Relaxed surfaces of ScNb2Os4Al (P4/mmm)

Miller indices refer to the conventional cell with roughly a = 4.4 Å, c = 6.3 Å. A slab's termination, or an adsorbate's site, needn't be the most stable one. Unless it was free, the lattice is the bulk crystal's, which may come from another functional.

A (100) slab (3 Al, 6 Nb, 12 Os and 3 Sc atoms), relaxed in r2SCAN with the first 8 atoms held:
24
Lattice="4.443 0 0 0 6.2757 0 0 0 26.0076" pbc="T T F"
Sc 0 0 11.893
Os 2.222 1.595 11.893
Nb 0 3.138 11.893
Os 2.222 4.681 11.893
Nb 2.222 0 14.115
Os 0 1.595 14.115
Al 2.222 3.138 14.115
Os 0 4.681 14.115
Sc 0 0 7.148
Os 2.222 1.638 7.613
Nb 0 3.138 7.58
Os 2.222 4.638 7.613
Nb 2.222 0 9.586
Os 0 1.577 9.69
Al 2.222 3.138 9.726
Os 0 4.698 9.69
Os 2.222 1.572 16.334
Os 2.222 4.704 16.334
Sc 0 0 16.361
Nb 0 3.138 16.363
Os 0 1.652 18.441
Os 0 4.623 18.441
Nb 2.222 0 18.568
Al 2.222 3.138 18.607

A (112) slab (5 Al, 10 Nb, 20 Os and 5 Sc atoms), relaxed in r2SCAN:
40
Lattice="6.2834 0 0 0 8.8806 0 0 0 23.8172" pbc="T T F"
Sc 0 4.417 7.167
Al 0 8.866 7.416
Nb 3.142 4.495 7.535
Nb 3.142 8.824 7.502
Os 1.538 2.156 7.583
Os 4.745 2.156 7.583
Os 1.52 6.684 7.626
Os 4.763 6.684 7.626
Nb 0 2.222 9.629
Sc 3.142 2.206 9.681
Os 1.574 4.443 9.681
Os 4.709 4.443 9.681
Nb 0 6.628 9.67
Al 3.142 6.643 9.714
Os 1.587 8.843 9.695
Os 4.696 8.843 9.695
Os 1.571 2.242 11.925
Os 4.712 2.242 11.925
Al 0 4.429 11.909
Nb 3.142 4.429 11.909
Os 1.571 6.617 11.892
Os 4.712 6.617 11.892
Sc 0 8.87 11.909
Nb 3.142 8.87 11.909
Os 1.587 0.016 14.122
Os 4.696 0.016 14.122
Nb 0 2.23 14.148
Al 3.142 2.216 14.104
Os 1.574 4.416 14.136
Os 4.709 4.416 14.136
Sc 3.142 6.653 14.136
Nb 0 6.636 14.188
Os 1.52 2.175 16.191
Os 4.763 2.175 16.191
Os 1.538 6.702 16.235
Os 4.745 6.702 16.235
Nb 3.142 0.035 16.315
Nb 3.142 4.364 16.283
Al 0 8.873 16.402
Sc 0 4.442 16.65

A (101) slab (3 Al, 6 Nb, 12 Os and 3 Sc atoms), relaxed in r2SCAN with the first 8 atoms held:
24
Lattice="4.443 0 0 0 7.6893 0 0 0 24.8871" pbc="T T F"
Al 2.222 1.277 11.076
Sc 0 5.122 11.076
Os 0 2.537 11.968
Os 2.222 6.424 11.998
Nb 2.222 3.838 12.889
Nb 0 7.683 12.889
Os 2.222 1.253 13.781
Os 0 5.14 13.811
Sc 0 7.676 7.415
Al 2.222 3.827 7.675
Os 2.222 1.287 8.524
Os 0 5.115 8.465
Nb 0 2.575 9.149
Nb 2.222 6.411 9.216
Os 0 0.02 10.2
Os 2.222 3.813 10.269
Al 2.222 6.405 14.65
Sc 0 2.554 14.702
Os 2.222 3.869 15.635
Os 0 7.662 15.609
Nb 2.222 1.251 16.478
Nb 0 5.142 16.45
Os 2.222 6.386 17.147
Os 0 2.571 17.224

A (111) slab (8 Al, 16 Nb, 32 Os and 8 Sc atoms), relaxed in r2SCAN:
64
Lattice="6.2834 0 0 0 14.0364 0 0 0 26.1374" pbc="T T F"
Nb 0 2.593 7.617
Al 3.142 2.692 7.629
Os 1.599 0.765 8.327
Os 4.684 0.765 8.327
Sc 0 5.87 8.544
Os 1.85 8.004 8.521
Os 4.433 8.004 8.521
Sc 3.142 12.426 8.509
Nb 3.142 5.685 8.898
Nb 0 12.654 8.859
Os 1.548 3.604 9.489
Os 4.735 3.604 9.489
Os 1.525 10.474 9.548
Os 4.758 10.474 9.548
Al 0 1.439 10.311
Nb 3.142 1.379 10.279
Nb 0 8.413 10.294
Al 3.142 8.47 10.557
Os 1.581 13.326 10.907
Os 4.703 13.326 10.907
Os 1.569 6.326 10.963
Os 4.714 6.326 10.963
Nb 3.142 11.223 11.524
Nb 0 4.257 11.609
Sc 0 11.19 11.635
Sc 3.142 4.194 11.677
Os 1.564 2.084 12.365
Os 4.72 2.084 12.365
Os 1.552 9.079 12.456
Os 4.731 9.079 12.456
Nb 0 14.023 13.017
Al 3.142 14.031 13.031
Al 0 7.01 13.106
Nb 3.142 7.018 13.12
Os 1.59 11.962 13.681
Os 4.694 11.962 13.681
Os 1.578 4.92 13.772
Os 4.705 4.92 13.772
Nb 3.142 2.747 14.528
Sc 0 2.81 14.46
Sc 3.142 9.851 14.502
Nb 0 9.818 14.614
Os 1.572 0.678 15.174
Os 4.711 0.678 15.174
Os 1.561 7.715 15.231
Os 4.723 7.715 15.231
Al 0 12.571 15.58
Al 3.142 5.565 15.826
Nb 3.142 12.627 15.843
Nb 0 5.625 15.858
Os 1.593 3.4 16.649
Os 4.69 3.4 16.649
Os 1.616 10.567 16.589
Os 4.667 10.567 16.589
Nb 0 1.319 17.239
Nb 3.142 8.387 17.278
Sc 3.142 1.135 17.593
Sc 0 8.615 17.629
Os 1.292 13.037 17.617
Os 4.992 13.037 17.617
Os 1.543 6.24 17.81
Os 4.741 6.24 17.81
Al 0 4.312 18.508
Nb 3.142 4.412 18.52

A (312) slab (8 Al, 16 Nb, 32 Os and 8 Sc atoms), relaxed in r2SCAN:
64
Lattice="8.8806 0 0 -0.0109 10.8787 0 0 0 23.8974" pbc="T T F"
Sc 4.38 7.187 7.297
Al 0.04 7.123 7.545
Nb 4.554 1.745 7.596
Nb 8.759 1.668 7.596
Os 0.008 4.555 7.696
Os 8.684 9.735 7.727
Os 4.651 10.004 7.713
Os 4.411 4.454 7.798
Sc 2.214 10.793 8.468
Os 2.21 2.616 8.624
Nb 6.669 5.482 8.65
Nb 2.212 5.418 8.7
Os 6.672 8.158 8.672
Al 6.694 0.033 8.818
Os 6.662 2.688 8.77
Os 2.19 8.066 8.773
Os 0.004 0.892 10.017
Os 4.455 0.945 10.015
Sc 0.016 3.639 10.04
Os 4.42 6.347 10.028
Nb 4.408 9.036 9.967
Al 4.43 3.631 10.118
Os 0.019 6.348 10.112
Nb 0.027 9.04 10.059
Nb 2.235 1.803 11.237
Nb 6.667 1.814 11.339
Os 6.643 4.541 11.304
Os 2.238 4.572 11.305
Al 2.228 7.273 11.278
Sc 6.649 7.276 11.269
Os 2.201 9.989 11.262
Os 6.678 10.002 11.315
Os 4.461 2.719 12.593
Os 8.865 2.688 12.593
Nb 4.437 5.446 12.559
Os 4.414 8.138 12.582
Os 0.011 8.15 12.635
Sc 4.444 10.864 12.628
Al 8.865 10.867 12.619
Nb 8.869 5.458 12.66
Os 2.204 0.913 13.786
Al 6.674 3.63 13.779
Nb 2.185 9.099 13.838
Os 6.683 0.914 13.869
Sc 2.206 3.622 13.857
Os 6.649 6.316 13.883
Os 2.219 6.369 13.881
Nb 6.685 9.103 13.93
Os 4.441 4.572 15.127
Al 4.409 7.228 15.08
Os 0.022 10.073 15.124
Nb 0.011 1.843 15.198
Nb 4.434 1.779 15.248
Os 4.421 9.981 15.225
Os 0.013 4.645 15.274
Sc -0.002 7.346 15.429
Os 6.692 2.807 16.099
Os 2.215 2.706 16.201
Os 6.441 8.135 16.185
Os 2.409 8.404 16.17
Nb 6.55 5.516 16.301
Nb 2.345 5.592 16.301
Al 2.183 0.137 16.353
Sc 6.723 0.074 16.6

A (113) slab (12 Al, 24 Nb, 48 Os and 12 Sc atoms), relaxed in r2SCAN:
96
Lattice="6.2834 0 0 0 22.6466 0 0 0 25.3473" pbc="T T F"
Sc 0 0.083 7.463
Nb 0 11.732 7.67
Os 1.831 2.059 8.203
Os 4.452 2.059 8.203
Os 1.804 13.494 8.162
Os 4.48 13.494 8.162
Al 0 4.198 8.261
Nb 3.142 4.405 8.32
Al 3.142 15.815 8.257
Nb 0 15.508 8.36
Os 1.553 6.396 8.8
Os 4.73 6.396 8.8
Os 1.529 17.76 8.843
Os 4.755 17.76 8.843
Sc 3.142 20.075 8.847
Sc 0 8.687 8.882
Nb 3.142 8.774 9.183
Nb 0 20.019 9.274
Os 1.532 10.886 9.619
Os 4.751 10.886 9.619
Os 1.534 22.197 9.642
Os 4.75 22.197 9.642
Nb 0 1.712 10.041
Nb 3.142 12.967 10.232
Al 0 13.054 10.187
Al 3.142 1.633 10.273
Os 1.584 3.874 10.475
Os 4.699 3.874 10.475
Os 1.561 15.184 10.509
Os 4.722 15.184 10.509
Nb 0 6.103 10.817
Nb 3.142 17.439 10.841
Sc 3.142 6.11 10.884
Sc 0 17.407 10.933
Os 1.576 8.317 11.312
Os 4.707 8.317 11.312
Os 1.588 19.619 11.361
Os 4.696 19.619 11.361
Nb 3.142 21.738 11.75
Nb 0 10.412 11.775
Al 3.142 10.432 11.847
Al 0 21.772 11.785
Os 1.555 1.266 12.258
Os 4.729 1.266 12.258
Os 1.554 12.58 12.297
Os 4.729 12.58 12.297
Sc 0 3.47 12.645
Nb 3.142 3.466 12.64
Nb 0 14.814 12.707
Sc 3.142 14.809 12.702
Os 1.588 5.7 13.05
Os 4.696 5.7 13.05
Os 1.587 17.014 13.089
Os 4.696 17.014 13.089
Al 0 7.847 13.5
Nb 3.142 7.868 13.573
Nb 0 19.189 13.597
Al 3.142 19.154 13.562
Os 1.565 9.963 14.035
Os 4.718 9.963 14.035
Os 1.554 21.308 13.986
Os 4.73 21.308 13.986
Sc 3.142 0.873 14.415
Nb 0 0.841 14.506
Sc 0 12.17 14.463
Nb 3.142 12.177 14.53
Os 1.58 3.095 14.839
Os 4.703 3.095 14.839
Os 1.558 14.406 14.873
Os 4.726 14.406 14.873
Nb 0 5.312 15.116
Al 0 16.647 15.074
Al 3.142 5.226 15.16
Nb 3.142 16.567 15.307
Os 1.609 7.394 15.728
Os 4.674 7.394 15.728
Os 1.608 18.729 15.705
Os 4.676 18.729 15.705
Nb 3.142 20.907 16.074
Nb 0 9.506 16.164
Os 1.613 0.519 16.505
Os 4.671 0.519 16.505
Sc 3.142 9.593 16.465
Os 1.589 11.883 16.548
Os 4.695 11.883 16.548
Sc 0 20.851 16.5
Nb 3.142 2.772 16.987
Nb 0 13.874 17.027
Al 0 2.465 17.09
Al 3.142 14.082 17.086
Os 1.31 16.221 17.144
Os 4.973 16.221 17.144
Os 1.338 4.786 17.185
Os 4.946 4.786 17.185
Nb 3.142 6.548 17.677
Sc 3.142 18.197 17.885

A (102) slab (4 Al, 8 Nb, 16 Os and 4 Sc atoms), relaxed in r2SCAN with the first 16 atoms held:
32
Lattice="4.443 0 0 0 10.8787 0 0 0 23.913" pbc="T T F"
Nb 0 5.43 10.034
Os 0 8.135 10.013
Sc 0 10.87 10.034
Os 0 2.726 10.055
Os 2.222 0.911 11.337
Al 2.222 3.616 11.316
Os 2.222 6.321 11.295
Nb 2.222 9.055 11.316
Nb 0 1.801 12.597
Os 0 4.506 12.576
Sc 0 7.241 12.597
Os 0 9.975 12.618
Os 2.222 2.691 13.858
Nb 2.222 5.426 13.879
Os 2.222 8.161 13.9
Al 2.222 10.865 13.879
Sc 0 3.565 7.313
Nb 0 8.842 7.596
Os 0 0.885 7.711
Os 0 6.265 7.712
Nb 2.222 1.819 8.699
Al 2.222 7.196 8.684
Os 2.222 9.823 8.681
Os 2.222 4.515 8.754
Os 0 0.944 15.165
Os 0 6.396 15.19
Sc 0 3.655 15.287
Nb 0 9.037 15.277
Os 2.222 4.677 16.206
Os 2.222 9.939 16.173
Nb 2.222 1.795 16.286
Al 2.222 7.332 16.379

A (201) slab (10 Al, 20 Nb, 40 Os and 10 Sc atoms), relaxed in r2SCAN:
80
Lattice="8.8861 0 0 0 13.3146 0 0 0 25.3709" pbc="T T F"
Sc 0.034 5.859 7.389
Nb 2.233 12.906 7.628
Os 0.121 1.046 8.215
Os 4.314 1.034 8.226
Os 6.836 7.395 8.228
Os 2.109 7.415 8.26
Al 2.199 2.418 8.532
Al 6.683 2.295 8.566
Nb 0.054 8.824 8.562
Nb 4.397 8.811 8.651
Os 2.231 10.458 8.95
Os 8.868 3.712 9.059
Os 4.452 3.608 9.158
Os 6.655 10.088 9.162
Sc 4.573 11.841 9.264
Sc 8.744 11.851 9.266
Nb 6.63 5.147 9.468
Nb 2.246 5.154 9.483
Os 2.213 0.029 10.091
Os 6.66 0.076 10.094
Os 0.01 6.667 10.118
Os 4.437 6.65 10.064
Nb 8.878 1.475 10.643
Nb 4.445 1.469 10.658
Al 2.197 8.139 10.662
Al 6.68 8.062 10.684
Os 0.014 9.602 11.095
Os 4.42 9.574 11.078
Os 2.216 2.932 11.205
Os 6.664 2.947 11.196
Nb 2.219 11.107 11.525
Sc 8.879 4.433 11.64
Nb 6.66 11.104 11.562
Sc 4.444 4.428 11.67
Os 0.003 12.579 12.092
Os 4.432 12.557 12.094
Os 2.218 5.924 12.164
Os 6.667 5.918 12.165
Al 6.66 0.715 12.645
Al 2.217 0.753 12.726
Nb 4.441 7.386 12.682
Nb 8.884 7.397 12.689
Os 2.223 8.864 13.206
Os 6.661 8.859 13.207
Os 4.446 2.204 13.279
Os 8.875 2.225 13.277
Sc 0.001 10.355 13.701
Sc 4.436 10.35 13.73
Nb 2.217 3.679 13.809
Nb 6.662 3.676 13.846
Os 2.221 11.835 14.175
Os 6.659 11.85 14.166
Os 4.457 5.181 14.276
Os 8.863 5.209 14.293
Nb 0.002 -0.001 14.713
Al 6.64 6.644 14.709
Al 2.237 6.721 14.687
Nb 4.435 13.307 14.728
Os 2.217 1.392 15.277
Os 6.656 1.439 15.28
Os 4.453 8.115 15.253
Os 8.88 8.132 15.307
Nb 2.187 9.636 15.902
Nb 6.689 9.629 15.888
Sc 0.13 2.941 16.107
Sc 4.301 2.932 16.105
Os 2.212 4.695 16.209
Os 0.009 11.175 16.213
Os 4.425 11.071 16.312
Os 6.674 4.324 16.421
Nb 8.84 5.972 16.72
Nb 4.497 5.959 16.809
Al 6.642 12.365 16.839
Al 2.24 12.488 16.805
Os 8.757 0.434 17.145
Os 2.392 7.388 17.143
Os 6.552 7.368 17.111
Os 4.564 0.422 17.156
Nb 6.676 1.876 17.743
Sc 4.477 8.923 17.982
